Relaxed crystal structures

MoAl31Sb8As24 (Cm), relaxed in r2SCAN+rVV10:
{"group": "Cm", "cell": {"a": 16.347, "b": 16.482, "c": 11.544, "beta": 90.14}, "sites": [["Mo", "2a", 0, 0, 0], ["Al", "2a", 0.0065, 0, 0.5208], ["Al", "2a", 0.2631, 0, 0.0186], ["Al", "2a", 0.2635, 0, 0.5203], ["Al", "2a", 0.5053, 0, 0.0202], ["Al", "2a", 0.5059, 0, 0.5197], ["Al", "2a", 0.7665, 0, 0.0199], ["Al", "2a", 0.7667, 0, 0.5213], ["Al", "4b", 0.0152, 0.2504, 0.5192], ["Al", "4b", 0.0158, 0.2572, 0.0215], ["Al", "4b", 0.1337, 0.1293, 0.276], ["Al", "4b", 0.1362, 0.1318, 0.779], ["Al", "4b", 0.1362, 0.3711, 0.2802], ["Al", "4b", 0.1363, 0.3709, 0.7787], ["Al", "4b", 0.2565, 0.2502, 0.0204], ["Al", "4b", 0.2557, 0.2496, 0.5179], ["Al", "4b", 0.3845, 0.1199, 0.2793], ["Al", "4b", 0.3854, 0.1199, 0.7784], ["Al", "4b", 0.3864, 0.3779, 0.78], ["Al", "4b", 0.3861, 0.3793, 0.279], ["Sb", "2a", 0.1287, 0, 0.1431], ["Sb", "2a", 0.1351, 0, 0.6535], ["Sb", "2a", 0.6361, 0, 0.1499], ["Sb", "2a", 0.6363, 0, 0.6491], ["Sb", "4b", 0.3854, 0.2492, 0.6487], ["Sb", "4b", 0.3861, 0.2494, 0.1507], ["As", "2a", 0.3839, 0, 0.1496], ["As", "2a", 0.385, 0, 0.6486], ["As", "2a", 0.8871, 0, 0.6529], ["As", "2a", 0.8882, 0, 0.1505], ["As", "4b", 0.0103, 0.3754, 0.3994], ["As", "4b", 0.0107, 0.1249, 0.4005], ["As", "4b", 0.0108, 0.3783, 0.8982], ["As", "4b", 0.012, 0.1358, 0.9012], ["As", "4b", 0.1363, 0.2514, 0.1505], ["As", "4b", 0.136, 0.251, 0.6485], ["As", "4b", 0.2588, 0.124, 0.3984], ["As", "4b", 0.261, 0.1255, 0.8999], ["As", "4b", 0.2615, 0.3754, 0.4005], ["As", "4b", 0.2612, 0.3749, 0.9002]]}

MoAl31Sb8As24 (Cm), relaxed in HSEsol:
{"group": "Cm", "cell": {"a": 16.31, "b": 16.439, "c": 11.517, "beta": 90.13}, "sites": [["Mo", "2a", 0, 0, 0], ["Al", "2a", 0.0055, 0, 0.5191], ["Al", "2a", 0.2623, 0, 0.0164], ["Al", "2a", 0.2622, 0, 0.5188], ["Al", "2a", 0.5046, 0, 0.0186], ["Al", "2a", 0.505, 0, 0.518], ["Al", "2a", 0.7651, 0, 0.0176], ["Al", "2a", 0.7654, 0, 0.5195], ["Al", "4b", 0.0139, 0.2504, 0.5173], ["Al", "4b", 0.0144, 0.2571, 0.0198], ["Al", "4b", 0.1327, 0.1295, 0.2742], ["Al", "4b", 0.1348, 0.1315, 0.7772], ["Al", "4b", 0.1351, 0.3712, 0.2781], ["Al", "4b", 0.1351, 0.3711, 0.7764], ["Al", "4b", 0.2548, 0.2496, 0.5166], ["Al", "4b", 0.2555, 0.2502, 0.0186], ["Al", "4b", 0.3834, 0.1201, 0.2774], ["Al", "4b", 0.3843, 0.1201, 0.7762], ["Al", "4b", 0.3852, 0.3781, 0.7782], ["Al", "4b", 0.385, 0.3791, 0.2768], ["Sb", "2a", 0.1286, 0, 0.1421], ["Sb", "2a", 0.1339, 0, 0.6516], ["Sb", "2a", 0.6352, 0, 0.148], ["Sb", "2a", 0.6352, 0, 0.6471], ["Sb", "4b", 0.3844, 0.2495, 0.647], ["Sb", "4b", 0.3849, 0.2494, 0.1488], ["As", "2a", 0.3831, 0, 0.1477], ["As", "2a", 0.3839, 0, 0.6467], ["As", "2a", 0.886, 0, 0.6508], ["As", "2a", 0.887, 0, 0.1481], ["As", "4b", 0.0093, 0.3754, 0.3975], ["As", "4b", 0.0096, 0.1249, 0.3984], ["As", "4b", 0.0097, 0.3782, 0.8962], ["As", "4b", 0.0106, 0.1354, 0.9002], ["As", "4b", 0.1351, 0.2514, 0.1485], ["As", "4b", 0.1348, 0.2508, 0.6466], ["As", "4b", 0.2578, 0.1241, 0.397], ["As", "4b", 0.2599, 0.1256, 0.8979], ["As", "4b", 0.2603, 0.3753, 0.3988], ["As", "4b", 0.2599, 0.3748, 0.8981]]}

RhAl31Sb8As24 (R3m), relaxed in r2SCAN+rVV10:
{"group": "R3m", "cell": {"a": 16.399, "c": 19.938}, "sites": [["Rh", "3a", 0, 0, 0], ["Al", "3a", 0, 0, 0.4926], ["Al", "9b", 0.0798, 0.9202, 0.1507], ["Al", "9b", 0.0803, 0.9197, 0.6541], ["Al", "9b", 0.167, 0.833, 0.3264], ["Al", "9b", 0.1668, 0.8332, 0.8251], ["Al", "9b", 0.247, 0.753, 0.4899], ["Al", "9b", 0.2472, 0.7528, 0.9855], ["Al", "18c", 0.006, 0.2524, 0.4862], ["Al", "18c", 0.0068, 0.2548, 0.9859], ["Sb", "3a", 0, 0, 0.3624], ["Sb", "3a", 0, 0, 0.873], ["Sb", "9b", 0.1665, 0.8335, 0.1956], ["Sb", "9b", 0.167, 0.833, 0.6952], ["As", "9b", 0.0831, 0.9169, 0.53], ["As", "9b", 0.0837, 0.9163, 0.0258], ["As", "9b", 0.2502, 0.7498, 0.8615], ["As", "9b", 0.2507, 0.7493, 0.365], ["As", "18c", 0.0004, 0.2512, 0.8624], ["As", "18c", 0.0006, 0.2494, 0.3625]]}

NbAl31Sb8As24 (R3m), relaxed in r2SCAN+rVV10:
{"group": "R3m", "cell": {"a": 16.412, "c": 20.057}, "sites": [["Nb", "3a", 0, 0, 0], ["Al", "3a", 0, 0, 0.4934], ["Al", "9b", 0.0803, 0.9197, 0.6543], ["Al", "9b", 0.081, 0.919, 0.1545], ["Al", "9b", 0.167, 0.833, 0.3273], ["Al", "9b", 0.1668, 0.8332, 0.8262], ["Al", "9b", 0.2469, 0.7531, 0.4877], ["Al", "9b", 0.2471, 0.7529, 0.9868], ["Al", "18c", 0.0061, 0.2528, 0.4873], ["Al", "18c", 0.0064, 0.256, 0.9867], ["Sb", "3a", 0, 0, 0.3637], ["Sb", "3a", 0, 0, 0.8651], ["Sb", "9b", 0.1672, 0.8328, 0.1979], ["Sb", "9b", 0.1669, 0.8331, 0.6965], ["As", "9b", 0.0832, 0.9168, 0.5307], ["As", "9b", 0.0874, 0.9126, 0.0311], ["As", "9b", 0.2502, 0.7498, 0.3642], ["As", "9b", 0.2501, 0.7499, 0.8633], ["As", "18c", 0.0002, 0.2505, 0.8633], ["As", "18c", 0.001, 0.2495, 0.3638]]}

OsAl31Sb8As24 (Cm), relaxed in r2SCAN+rVV10:
{"group": "Cm", "cell": {"a": 16.343, "b": 16.432, "c": 11.535, "beta": 90.01}, "sites": [["Os", "2a", 0, 0, 0], ["Al", "2a", 0.0027, 0, 0.5121], ["Al", "2a", 0.2599, 0, 0.0101], ["Al", "2a", 0.2602, 0, 0.5119], ["Al", "2a", 0.5021, 0, 0.0114], ["Al", "2a", 0.5024, 0, 0.5111], ["Al", "2a", 0.7633, 0, 0.0096], ["Al", "2a", 0.7629, 0, 0.5118], ["Al", "4b", 0.0116, 0.2502, 0.511], ["Al", "4b", 0.0123, 0.2542, 0.0125], ["Al", "4b", 0.1304, 0.1294, 0.2677], ["Al", "4b", 0.1319, 0.1302, 0.7728], ["Al", "4b", 0.1322, 0.3706, 0.7699], ["Al", "4b", 0.1327, 0.371, 0.2712], ["Al", "4b", 0.2523, 0.2498, 0.5102], ["Al", "4b", 0.2528, 0.2502, 0.0117], ["Al", "4b", 0.3814, 0.1201, 0.2709], ["Al", "4b", 0.3818, 0.1201, 0.7699], ["Al", "4b", 0.3824, 0.3795, 0.7723], ["Al", "4b", 0.3837, 0.3799, 0.2688], ["Sb", "2a", 0.124, 0, 0.1332], ["Sb", "2a", 0.1314, 0, 0.6442], ["Sb", "2a", 0.6332, 0, 0.1409], ["Sb", "2a", 0.6325, 0, 0.6403], ["Sb", "4b", 0.3824, 0.2495, 0.1416], ["Sb", "4b", 0.382, 0.25, 0.6412], ["As", "2a", 0.3806, 0, 0.1413], ["As", "2a", 0.3815, 0, 0.6403], ["As", "2a", 0.8828, 0, 0.6429], ["As", "2a", 0.888, 0, 0.1349], ["As", "4b", 0.0073, 0.1249, 0.3917], ["As", "4b", 0.0067, 0.1277, 0.8978], ["As", "4b", 0.007, 0.3752, 0.3909], ["As", "4b", 0.007, 0.3768, 0.8899], ["As", "4b", 0.1319, 0.25, 0.6411], ["As", "4b", 0.1326, 0.2511, 0.1416], ["As", "4b", 0.2556, 0.1241, 0.39], ["As", "4b", 0.2574, 0.1254, 0.8915], ["As", "4b", 0.2568, 0.3747, 0.891], ["As", "4b", 0.2582, 0.3755, 0.3907]]}

IrAl31Sb8As24 (R3m), relaxed in r2SCAN+rVV10:
{"group": "R3m", "cell": {"a": 16.396, "c": 19.954}, "sites": [["Ir", "3a", 0, 0, 0], ["Al", "3a", 0, 0, 0.494], ["Al", "9b", 0.0798, 0.9202, 0.1525], ["Al", "9b", 0.0803, 0.9197, 0.6553], ["Al", "9b", 0.1669, 0.8331, 0.3277], ["Al", "9b", 0.1668, 0.8332, 0.8266], ["Al", "9b", 0.2468, 0.7532, 0.4907], ["Al", "9b", 0.2472, 0.7528, 0.987], ["Al", "18c", 0.0061, 0.2524, 0.4876], ["Al", "18c", 0.0066, 0.2544, 0.9874], ["Sb", "3a", 0, 0, 0.3639], ["Sb", "3a", 0, 0, 0.8727], ["Sb", "9b", 0.1665, 0.8335, 0.197], ["Sb", "9b", 0.167, 0.833, 0.6968], ["As", "9b", 0.0831, 0.9169, 0.0275], ["As", "9b", 0.0831, 0.9169, 0.5314], ["As", "9b", 0.2501, 0.7499, 0.8632], ["As", "9b", 0.2506, 0.7494, 0.366], ["As", "18c", 0.0003, 0.2511, 0.8639], ["As", "18c", 0.0005, 0.2495, 0.364]]}

IrAl31Sb8As24 (Cm), no spin, relaxed in r2SCAN+rVV10:
{"group": "Cm", "cell": {"a": 16.308, "b": 16.508, "c": 11.488, "beta": 90.03}, "sites": [["Ir", "2a", 0.0039, 0, -0.0041], ["Al", "2a", 0.0065, 0, 0.5211], ["Al", "2a", 0.2621, 0, 0.0172], ["Al", "2a", 0.2622, 0, 0.5211], ["Al", "2a", 0.5058, 0, 0.02], ["Al", "2a", 0.5059, 0, 0.5197], ["Al", "2a", 0.7686, 0, 0.017], ["Al", "2a", 0.768, 0, 0.5209], ["Al", "4b", 0.0152, 0.2505, 0.519], ["Al", "4b", 0.0158, 0.259, 0.0216], ["Al", "4b", 0.1325, 0.1293, 0.2737], ["Al", "4b", 0.1339, 0.131, 0.7832], ["Al", "4b", 0.1371, 0.3716, 0.2806], ["Al", "4b", 0.1363, 0.3709, 0.7776], ["Al", "4b", 0.2564, 0.2503, 0.0205], ["Al", "4b", 0.2558, 0.2497, 0.5176], ["Al", "4b", 0.3841, 0.1195, 0.2801], ["Al", "4b", 0.3849, 0.1198, 0.7778], ["Al", "4b", 0.3874, 0.3787, 0.7829], ["Al", "4b", 0.3886, 0.3804, 0.2744], ["Sb", "2a", 0.1238, 0, 0.138], ["Sb", "2a", 0.1341, 0, 0.6559], ["Sb", "2a", 0.6379, 0, 0.1495], ["Sb", "2a", 0.6368, 0, 0.6482], ["Sb", "4b", 0.3856, 0.2499, 0.6499], ["Sb", "4b", 0.386, 0.2485, 0.1511], ["As", "2a", 0.3832, 0, 0.1498], ["As", "2a", 0.3844, 0, 0.6482], ["As", "2a", 0.8874, 0, 0.6544], ["As", "2a", 0.8956, 0, 0.1394], ["As", "4b", 0.0105, 0.3756, 0.3995], ["As", "4b", 0.0108, 0.1249, 0.4006], ["As", "4b", 0.0106, 0.3789, 0.8972], ["As", "4b", 0.0103, 0.1333, 0.9119], ["As", "4b", 0.1361, 0.2522, 0.1509], ["As", "4b", 0.1355, 0.25, 0.6496], ["As", "4b", 0.2577, 0.1234, 0.398], ["As", "4b", 0.2606, 0.1257, 0.9002], ["As", "4b", 0.2633, 0.3761, 0.3989], ["As", "4b", 0.2607, 0.3745, 0.8998]]}

AgAl31Sb8As24 (R3m), relaxed in r2SCAN+rVV10:
{"group": "R3m", "cell": {"a": 16.446, "c": 19.91}, "sites": [["Ag", "3a", 0, 0, 0], ["Al", "3a", 0, 0, 0.491], ["Al", "9b", 0.0804, 0.9196, 0.1483], ["Al", "9b", 0.0804, 0.9196, 0.6528], ["Al", "9b", 0.1669, 0.8331, 0.3251], ["Al", "9b", 0.1668, 0.8332, 0.8232], ["Al", "9b", 0.2459, 0.7541, 0.4883], ["Al", "9b", 0.2473, 0.7527, 0.9833], ["Al", "18c", 0.0061, 0.2521, 0.4846], ["Al", "18c", 0.0076, 0.2568, 0.985], ["Sb", "3a", 0, 0, 0.3605], ["Sb", "3a", 0, 0, 0.8645], ["Sb", "9b", 0.1668, 0.8332, 0.1943], ["Sb", "9b", 0.1672, 0.8328, 0.6931], ["As", "9b", 0.083, 0.917, 0.5285], ["As", "9b", 0.0879, 0.9121, 0.0246], ["As", "9b", 0.2503, 0.7497, 0.859], ["As", "9b", 0.2506, 0.7494, 0.3631], ["As", "18c", 0.0004, 0.2518, 0.8609], ["As", "18c", 0.0016, 0.2489, 0.3608]]}

ReAl31Sb8As24 (R3m), relaxed in r2SCAN+rVV10:
{"group": "R3m", "cell": {"a": 16.369, "c": 20.055}, "sites": [["Re", "3a", 0, 0, 0], ["Al", "3a", 0, 0, 0.4974], ["Al", "9b", 0.0799, 0.9201, 0.1583], ["Al", "9b", 0.0804, 0.9196, 0.6579], ["Al", "9b", 0.1668, 0.8332, 0.3309], ["Al", "9b", 0.1668, 0.8332, 0.8304], ["Al", "9b", 0.247, 0.753, 0.4917], ["Al", "9b", 0.2469, 0.7531, 0.9913], ["Al", "18c", 0.006, 0.253, 0.4912], ["Al", "18c", 0.0061, 0.2532, 0.9904], ["Sb", "3a", 0, 0, 0.3678], ["Sb", "3a", 0, 0, 0.8723], ["Sb", "9b", 0.1666, 0.8334, 0.2011], ["Sb", "9b", 0.1668, 0.8332, 0.7008], ["As", "9b", 0.0818, 0.9182, 0.034], ["As", "9b", 0.0833, 0.9167, 0.5344], ["As", "9b", 0.2503, 0.7497, 0.368], ["As", "9b", 0.2499, 0.7501, 0.8681], ["As", "18c", 0.0002, 0.2503, 0.8673], ["As", "18c", 0.0834, 0.4166, 0.0345]]}
